Relaxed crystal structures

NiCuZn (Imm2), relaxed in r2SCAN:
{"group": "Imm2", "cell": {"a": 2.596, "b": 3.502, "c": 7.642}, "sites": [["Cu", "2a", 0, 0, 0], ["Ni", "2a", 0, 0, 0.3349], ["Zn", "2a", 0, 0, 0.671]]}

NiCuZn (Cmmm), relaxed in r2SCAN:
{"group": "Cmmm", "cell": {"a": 11.087, "b": 3.631, "c": 3.441}, "sites": [["Cu", "2a", 0, 0, 0], ["Cu", "2c", 0.5, 0, 0.5], ["Ni", "4g", 0.3336, 0, 0], ["Zn", "4h", 0.1663, 0, 0.5]]}

NiCuZn (P2/m), relaxed in r2SCAN:
{"group": "P2/m", "cell": {"a": 4.249, "b": 2.631, "c": 12.445, "beta": 95.21}, "sites": [["Ni", "2m", 0.8236, 0, 0.0826], ["Zn", "2n", 0.3239, 0.5, 0.084], ["Ni", "2m", 0.4675, 0, 0.2509], ["Zn", "2n", 0.9637, 0.5, 0.2494], ["Cu", "2m", 0.157, 0, 0.4179], ["Cu", "2n", 0.6526, 0.5, 0.4162]]}

CoCuGa (P2/m), relaxed in r2SCAN:
{"group": "P2/m", "cell": {"a": 4.081, "b": 2.797, "c": 12.331, "beta": 93.98}, "sites": [["Co", "2m", 0.2669, 0, 0.0825], ["Ga", "2n", 0.7669, 0.5, 0.0828], ["Co", "2m", 0.8019, 0, 0.2479], ["Ga", "2n", 0.3016, 0.5, 0.25], ["Cu", "2m", 0.27, 0, 0.4198], ["Cu", "2n", 0.7712, 0.5, 0.4153]]}

NiCuZn (C2/m), relaxed in r2SCAN:
{"group": "C2/m", "cell": {"a": 7.986, "b": 3.558, "c": 5.135, "beta": 107.75}, "sites": [["Ni", "2a", 0, 0, 0], ["Ni", "2c", 0, 0, 0.5], ["Zn", "4i", 0.3403, 0, 0.1758], ["Cu", "4i", 0.332, 0, 0.6669]]}

NiCuZn (P3112), relaxed in r2SCAN:
{"group": "P3_112", "cell": {"a": 4.387, "c": 6.252}, "sites": [["Ni", "3a", 0.1152, 0.8848, "1/3"], ["Cu", "3a", 0.7826, 0.2174, "1/3"], ["Zn", "3a", 0.4509, 0.5491, "1/3"]]}

CoCuGa (P2/m), relaxed in r2SCAN:
{"group": "P2/m", "cell": {"a": 4.098, "b": 2.781, "c": 24.605, "beta": 94.33}, "sites": [["Co", "2m", 0.269, 0, 0.0417], ["Ga", "2n", 0.769, 0.5, 0.0416], ["Co", "2m", 0.8068, 0, 0.1249], ["Ga", "2n", 0.3068, 0.5, 0.1248], ["Co", "2m", 0.3441, 0, 0.2078], ["Ga", "2n", 0.8442, 0.5, 0.2082], ["Co", "2m", 0.8817, 0, 0.2913], ["Ga", "2n", 0.3816, 0.5, 0.2917], ["Cu", "2m", 0.3453, 0, 0.3766], ["Cu", "2n", 0.847, 0.5, 0.3755], ["Cu", "2m", 0.7832, 0, 0.4581], ["Cu", "2n", 0.282, 0.5, 0.4593]]}

CoCuGa (P4mm), relaxed in r2SCAN:
{"group": "P4mm", "cell": {"a": 2.88, "c": 17.005}, "sites": [["Co", "1a", 0, 0, 0], ["Ga", "1b", 0.5, 0.5, 0.0875], ["Co", "1a", 0, 0, 0.1701], ["Ga", "1b", 0.5, 0.5, 0.2525], ["Co", "1a", 0, 0, 0.3355], ["Ga", "1b", 0.5, 0.5, 0.4182], ["Co", "1a", 0, 0, 0.5015], ["Ga", "1b", 0.5, 0.5, 0.5831], ["Cu", "1a", 0, 0, 0.6703], ["Cu", "1b", 0.5, 0.5, 0.7542], ["Cu", "1a", 0, 0, 0.8351], ["Cu", "1b", 0.5, 0.5, 0.9164]]}
